Relaxed surfaces of Ag3MgLi (P4/mmm)

Miller indices refer to the conventional cell with roughly a = 3.2 Å, c = 16.2 Å. A slab's termination, or an adsorbate's site, needn't be the most stable one. Unless it was free, the lattice is the bulk crystal's, which may come from another functional.

A (001) slab (6 Ag, 2 Li and 2 Mg atoms), relaxed in r2SCAN with the first 4 atoms held:
10
Lattice="3.2669 0 0 0 3.2669 0 0 0 28.7574" pbc="T T F"
Mg 0 0 11.84
Ag 1.633 1.633 13.479
Ag 0 0 15.127
Ag 1.633 1.633 16.776
Ag 1.633 1.633 7.246
Li 0 0 8.63
Ag 1.633 1.633 10.171
Mg 0 0 18.393
Ag 1.633 1.633 20.053
Li 0 0 21.554

A (001) slab (6 Ag, 2 Li and 2 Mg atoms), relaxed in r2SCAN with the first 4 atoms held:
10
Lattice="3.2669 0 0 0 3.2669 0 0 0 28.7898" pbc="T T F"
Ag 1.633 1.633 11.659
Mg 0 0 13.337
Ag 1.633 1.633 14.975
Ag 0 0 16.624
Li 0 0 7.19
Ag 1.633 1.633 8.681
Li 0 0 10.158
Ag 1.633 1.633 18.259
Mg 0 0 19.927
Ag 1.633 1.633 21.52

A (110) slab (30 Ag, 10 Li and 10 Mg atoms), relaxed in r2SCAN:
50
Lattice="4.6201 0 0 0 15.8543 0 0 0 23.6403" pbc="T T F"
Li 0 6.383 7.014
Li 0 9.471 7.014
Mg 0 3.183 7.122
Mg 0 12.671 7.122
Ag 0 0 7.207
Ag 2.31 1.621 7.259
Ag 2.31 14.234 7.259
Ag 2.31 4.887 7.395
Ag 2.31 10.967 7.395
Ag 2.31 7.927 7.455
Ag 0 4.93 9.434
Ag 0 7.927 9.406
Ag 0 10.924 9.434
Ag 2.31 0 9.537
Ag 0 1.649 9.518
Ag 0 14.205 9.518
Mg 2.31 3.239 9.571
Li 2.31 6.413 9.583
Li 2.31 9.442 9.583
Mg 2.31 12.616 9.571
Ag 0 0 11.82
Ag 2.31 1.628 11.82
Mg 0 3.302 11.82
Ag 2.31 4.954 11.82
Li 0 6.439 11.82
Ag 2.31 7.927 11.82
Li 0 9.415 11.82
Ag 2.31 10.901 11.82
Mg 0 12.553 11.82
Ag 2.31 14.227 11.82
Ag 2.31 0 14.103
Ag 0 1.649 14.122
Mg 2.31 3.239 14.069
Li 2.31 6.413 14.057
Li 2.31 9.442 14.057
Mg 2.31 12.616 14.069
Ag 0 14.205 14.122
Ag 0 4.93 14.206
Ag 0 7.927 14.235
Ag 0 10.924 14.206
Ag 2.31 4.887 16.245
Ag 2.31 7.927 16.185
Ag 2.31 10.967 16.245
Ag 0 0 16.433
Ag 2.31 1.621 16.381
Ag 2.31 14.234 16.381
Mg 0 3.183 16.518
Mg 0 12.671 16.518
Li 0 6.383 16.626
Li 0 9.471 16.626

A (105) slab (30 Ag, 10 Li and 10 Mg atoms), relaxed in r2SCAN with the first 10 atoms held:
50
Lattice="3.2669 0 0 0 22.7636 0 0 0 23.8018" pbc="T T F"
Ag 1.633 1.723 11.751
Mg 0 4.064 11.817
Li 0 22.294 11.837
Ag 1.633 6.378 11.856
Ag 0 8.698 11.901
Ag 1.633 11.018 11.946
Ag 1.633 20.08 11.901
Mg 0 13.332 11.984
Li 0 17.865 11.964
Ag 1.633 15.673 12.051
Li 0 4.22 7.142
Mg 0 8.834 7.19
Li 0 22.483 7.222
Ag 1.633 11.119 7.344
Ag 1.633 6.532 7.396
Ag 0 13.415 7.363
Ag 1.633 15.709 7.415
Mg 0 17.998 7.364
Ag 1.633 1.957 7.588
Ag 1.633 20.262 7.7
Ag 1.633 4.199 9.426
Ag 1.633 22.479 9.54
Li 0 1.932 9.618
Mg 0 6.505 9.613
Ag 1.633 8.817 9.572
Ag 0 11.123 9.642
Ag 1.633 13.438 9.675
Mg 0 15.737 9.714
Ag 1.633 18.045 9.776
Li 0 20.259 9.753
Li 0 19.901 14.049
Ag 1.633 22.114 14.026
Mg 0 1.659 14.088
Ag 1.633 3.958 14.127
Ag 0 6.273 14.16
Ag 1.633 8.579 14.23
Mg 0 10.891 14.189
Li 0 15.463 14.184
Ag 1.633 17.68 14.262
Ag 1.633 13.197 14.376
Ag 1.633 19.897 16.102
Ag 1.633 15.439 16.213
Ag 1.633 1.687 16.387
Ag 0 3.981 16.439
Ag 1.633 10.864 16.405
Mg 0 22.161 16.438
Ag 1.633 6.277 16.458
Mg 0 8.562 16.612
Li 0 17.676 16.58
Li 0 13.176 16.659

A (111) slab (60 Ag, 20 Li and 20 Mg atoms), relaxed in r2SCAN:
100
Lattice="9.2403 0 0 2.3101 16.0217 0 0 0 25.8296" pbc="T T F"
Ag 9.147 0.132 7.463
Ag 2.268 1.706 7.645
Ag 6.79 1.726 7.586
Mg 9.16 3.179 7.617
Mg 4.533 3.328 7.739
Li 9.152 6.36 7.923
Li 4.55 6.359 8.018
Ag 6.872 4.84 8.14
Ag 2.204 4.863 8.129
Li 4.527 9.395 8.391
Li 9.188 9.401 8.429
Ag 2.234 7.811 8.609
Ag 6.864 7.817 8.606
Mg 9.1 12.501 8.91
Ag 6.853 10.766 9.003
Ag 2.247 10.864 9.013
Mg 4.609 12.54 8.957
Ag 2.206 13.869 9.17
Ag 4.451 15.5 9.311
Ag 9.255 15.594 9.339
Ag 4.524 1.068 9.448
Ag 6.872 14.089 9.367
Ag 9.211 1.332 9.896
Mg 6.809 2.844 10.047
Mg 2.326 2.919 10.068
Ag 9.167 4.549 10.11
Ag 4.582 4.644 10.285
Li 2.237 6.011 10.514
Li 6.898 6.029 10.5
Ag 9.187 7.529 10.514
Ag 4.565 7.555 10.567
Li 2.262 9.004 10.913
Li 6.892 9.001 10.948
Ag 4.562 10.489 10.981
Ag 9.218 10.519 11.042
Mg 6.899 12.128 11.395
Mg 2.295 12.219 11.431
Ag 9.154 13.742 11.45
Ag 4.669 13.772 11.579
Ag 2.28 15.218 11.744
Ag 6.933 15.468 11.816
Ag 2.216 0.872 11.868
Ag 7.003 0.89 11.975
Mg 4.601 2.461 12.198
Mg 9.236 2.661 12.287
Ag 2.364 4.234 12.524
Ag 6.86 4.239 12.463
Li 9.235 5.69 12.685
Li 4.616 5.746 12.769
Ag 2.31 7.178 12.915
Ag 6.93 7.178 12.915
Li 9.244 8.611 13.061
Li 4.625 8.667 13.145
Ag 2.256 10.122 13.306
Ag 7 10.118 13.367
Mg 4.624 11.696 13.543
Mg 9.259 11.896 13.632
Ag 6.858 13.466 13.854
Ag 2.404 13.484 13.961
Ag 9.237 14.91 14.013
Ag 4.65 15.161 14.086
Ag 9.191 0.584 14.251
Ag 4.706 0.614 14.379
Mg 2.325 2.137 14.398
Mg 6.962 2.228 14.434
Ag 4.642 3.838 14.787
Ag 9.298 3.868 14.849
Li 2.358 5.352 14.917
Li 6.969 5.356 14.882
Ag 4.674 6.828 15.315
Ag 9.295 6.801 15.263
Li 2.383 8.345 15.316
Li 6.962 8.328 15.33
Ag 9.279 9.712 15.545
Ag 4.694 9.807 15.719
Mg 2.294 11.437 15.762
Mg 7.052 11.513 15.783
Ag 4.649 13.025 15.934
Ag 9.337 13.289 16.382
Ag 6.988 0.267 16.463
Ag 6.915 14.784 16.491
Ag 2.479 14.878 16.519
Ag 2.414 0.487 16.66
Ag 2.373 3.493 16.817
Ag 7.008 3.59 16.827
Mg 9.251 1.816 16.872
Mg 4.761 1.856 16.92
Ag 2.386 6.545 17.221
Ag 6.996 6.54 17.223
Li 4.673 4.956 17.401
Li 9.333 4.961 17.439
Ag 2.416 9.493 17.701
Ag 6.988 9.516 17.69
Li 9.31 7.997 17.812
Li 4.708 7.996 17.906
Mg 9.328 11.028 18.091
Mg 4.701 11.177 18.212
Ag 7.07 12.63 18.244
Ag 2.352 12.65 18.185
Ag 4.713 14.225 18.367

A (102) slab (48 Ag, 16 Li and 16 Mg atoms), relaxed in r2SCAN:
80
Lattice="3.2669 0 0 0 34.2958 0 0 0 26.4819" pbc="T T F"
Ag 0 0.031 7.367
Ag 1.633 5.352 7.79
Li 0 26.741 7.753
Li 0 10.006 7.892
Ag 1.633 22.378 7.89
Ag 1.633 32.107 8.03
Mg 0 3.082 8.237
Ag 1.633 15.183 8.258
Mg 0 20.132 8.399
Mg 0 29.863 8.584
Ag 1.633 8.002 8.826
Ag 1.633 24.97 8.993
Mg 0 13.06 9.133
Ag 1.633 17.96 9.155
Ag 1.633 1.075 9.34
Li 0 6.01 9.75
Ag 1.633 27.813 9.661
Ag 1.633 10.847 9.874
Li 0 22.994 9.871
Ag 0 33.12 10.116
Ag 0 15.96 10.37
Ag 1.633 3.965 10.489
Ag 1.633 20.943 10.63
Ag 1.633 30.833 10.718
Li 0 8.799 10.78
Li 0 25.897 10.899
Ag 1.633 13.858 11.434
Mg 0 18.761 11.388
Mg 0 1.877 11.46
Ag 1.633 6.737 11.787
Mg 0 28.802 11.809
Ag 1.633 23.864 11.864
Mg 0 11.656 12.069
Ag 1.633 34.013 12.236
Ag 1.633 16.749 12.545
Li 0 4.699 12.591
Li 0 21.764 12.617
Ag 1.633 9.458 12.842
Ag 1.633 26.74 12.94
Ag 0 31.768 12.859
Ag 1.633 19.724 13.542
Ag 1.633 2.71 13.639
Ag 0 14.696 13.623
Li 0 7.47 13.891
Li 0 24.701 13.865
Ag 1.633 29.716 13.937
Ag 1.633 12.451 14.246
Mg 0 0.512 14.413
Ag 1.633 22.601 14.618
Ag 1.633 5.431 14.695
Mg 0 17.662 14.673
Mg 0 10.292 15.022
Ag 1.633 32.607 15.048
Mg 0 27.704 15.094
Li 0 20.567 15.583
Li 0 3.37 15.702
Ag 1.633 15.631 15.764
Ag 1.633 25.521 15.852
Ag 1.633 8.204 15.993
Ag 0 30.504 16.112
Ag 0 13.344 16.366
Ag 1.633 1.321 16.608
Li 0 23.47 16.611
Li 0 6.159 16.732
Ag 1.633 18.651 16.821
Ag 1.633 11.094 17.141
Ag 1.633 28.504 17.327
Mg 0 33.405 17.348
Ag 1.633 21.494 17.489
Ag 1.633 4.166 17.656
Mg 0 16.602 17.898
Mg 0 26.333 18.083
Mg 0 9.087 18.245
Ag 1.633 31.282 18.224
Ag 1.633 14.358 18.452
Li 0 2.163 18.59
Ag 1.633 24.087 18.592
Ag 1.633 6.817 18.692
Li 0 19.724 18.729
Ag 0 12.138 19.115

A (103) slab (24 Ag, 8 Li and 8 Mg atoms), relaxed in r2SCAN with the first 16 atoms held:
40
Lattice="3.2669 0 0 0 18.6391 0 0 0 25.0672" pbc="T T F"
Ag 1.633 6.685 10.486
Mg 0 16.282 10.657
Li 0 4.581 11.105
Ag 1.633 14.029 11.185
Ag 1.633 2.448 11.707
Ag 0 11.768 11.707
Ag 1.633 9.507 12.23
Li 0 0.316 12.31
Mg 0 7.254 12.758
Ag 1.633 16.85 12.929
Ag 1.633 4.967 13.264
Mg 0 14.564 13.436
Li 0 2.863 13.884
Ag 1.633 12.311 13.964
Ag 1.633 0.73 14.486
Ag 0 10.05 14.486
Mg 0 10.957 7.274
Ag 1.633 1.705 7.564
Ag 1.633 8.711 7.808
Mg 0 18.051 7.843
Li 0 6.37 8.211
Ag 1.633 15.822 8.411
Ag 0 13.565 8.829
Ag 1.633 4.168 9.009
Ag 1.633 11.355 9.466
Li 0 2.04 9.589
Mg 0 9.021 10.019
Ag 1.633 18.556 10.185
Ag 1.633 7.793 14.998
Li 0 17.122 15.037
Mg 0 5.519 15.492
Ag 1.633 14.848 15.746
Ag 1.633 3.269 15.969
Mg 0 12.558 16.318
Li 0 1.177 16.802
Ag 1.633 10.226 16.785
Ag 1.633 17.562 16.989
Ag 0 7.927 17.323
Ag 1.633 5.619 17.694
Li 0 15.516 17.809

A (112) slab (60 Ag, 20 Li and 20 Mg atoms), relaxed in r2SCAN:
100
Lattice="9.2403 0 0 0 16.5138 0 0 0 25.4891" pbc="T T F"
Ag 9.237 0.11 7.396
Li 2.435 9.691 7.634
Li 6.8 9.71 7.563
Ag 6.884 1.725 7.72
Ag 0.001 8.42 7.709
Ag 2.344 1.701 7.789
Mg 0.009 3.111 8.098
Mg 4.601 3.218 8.147
Ag 9.228 11.191 8.344
Mg 2.288 12.852 8.348
Mg 6.94 12.882 8.291
Ag 4.618 11.353 8.421
Ag 6.924 4.698 8.664
Ag 2.305 4.713 8.767
Li 4.615 6.281 8.821
Li 9.231 6.098 8.983
Ag 9.229 14.204 9.04
Ag 2.275 15.755 9.003
Ag 6.957 15.798 9.011
Ag 4.621 14.267 9.072
Ag 7.005 7.603 9.395
Ag 2.221 7.581 9.457
Ag 4.604 0.747 9.628
Li 4.623 9.061 9.822
Ag 0.014 0.83 10.002
Li 9.231 9.116 10.087
Ag 6.876 10.639 10.178
Mg 6.887 2.496 10.304
Ag 2.363 10.595 10.267
Mg 2.349 2.51 10.388
Ag 9.236 4.073 10.815
Ag 4.623 4.189 10.819
Mg 0.017 12.136 10.971
Mg 4.604 12.216 11.026
Ag 2.301 13.738 11.016
Ag 6.935 13.733 10.983
Li 6.944 5.576 11.169
Li 2.304 5.562 11.296
Ag 4.64 6.999 11.563
Ag 9.234 6.934 11.73
Ag 2.303 0.188 11.768
Ag 6.941 0.235 11.775
Ag 9.235 15.134 11.818
Ag 4.629 15.202 11.776
Li 2.315 8.432 12.039
Li 6.93 8.502 11.992
Mg 4.622 1.747 12.437
Ag 4.594 9.825 12.473
Mg 9.238 1.791 12.568
Ag 0.029 9.814 12.611
Ag 6.901 3.468 12.878
Mg 6.932 11.491 12.921
Ag 2.336 3.457 13.016
Mg 2.308 11.535 13.052
Li 4.615 4.85 13.45
Li 0 4.78 13.497
Ag 9.229 13.047 13.714
Ag 4.627 13.094 13.721
Ag 2.301 14.594 13.714
Ag 6.936 14.662 13.671
Ag 6.936 6.349 13.759
Ag 2.29 6.283 13.926
Li 4.626 7.72 14.193
Li 9.226 7.706 14.32
Mg 2.327 1.067 14.463
Mg 6.914 1.146 14.518
Ag 4.629 16.058 14.473
Ag 9.235 16.063 14.506
Ag 2.307 9.093 14.67
Ag 6.934 9.209 14.674
Mg 4.581 10.772 15.101
Ag 4.567 2.688 15.222
Mg 0.043 10.787 15.185
Ag 0.055 2.644 15.311
Li 6.939 4.167 15.402
Ag 6.917 12.452 15.487
Li 2.308 4.222 15.667
Ag 2.327 12.535 15.861
Ag 4.71 5.701 16.032
Ag 9.166 5.68 16.094
Ag 2.309 15.529 16.417
Ag 6.942 15.592 16.449
Li 6.939 7.185 16.506
Ag 4.656 14.041 16.486
Ag 9.214 13.998 16.478
Li 2.315 7.002 16.668
Ag 4.625 8.569 16.722
Ag 0.006 8.584 16.825
Mg 4.642 0.431 17.141
Ag 2.312 1.93 17.068
Ag 6.943 2.092 17.145
Mg 9.231 0.4 17.198
Mg 2.329 10.064 17.342
Mg 6.921 10.172 17.391
Ag 4.586 11.581 17.7
Ag 6.929 4.863 17.78
Ag 0.046 11.557 17.769
Li 0.13 3.572 17.926
Li 4.495 3.591 17.855
Ag 6.934 13.172 18.093
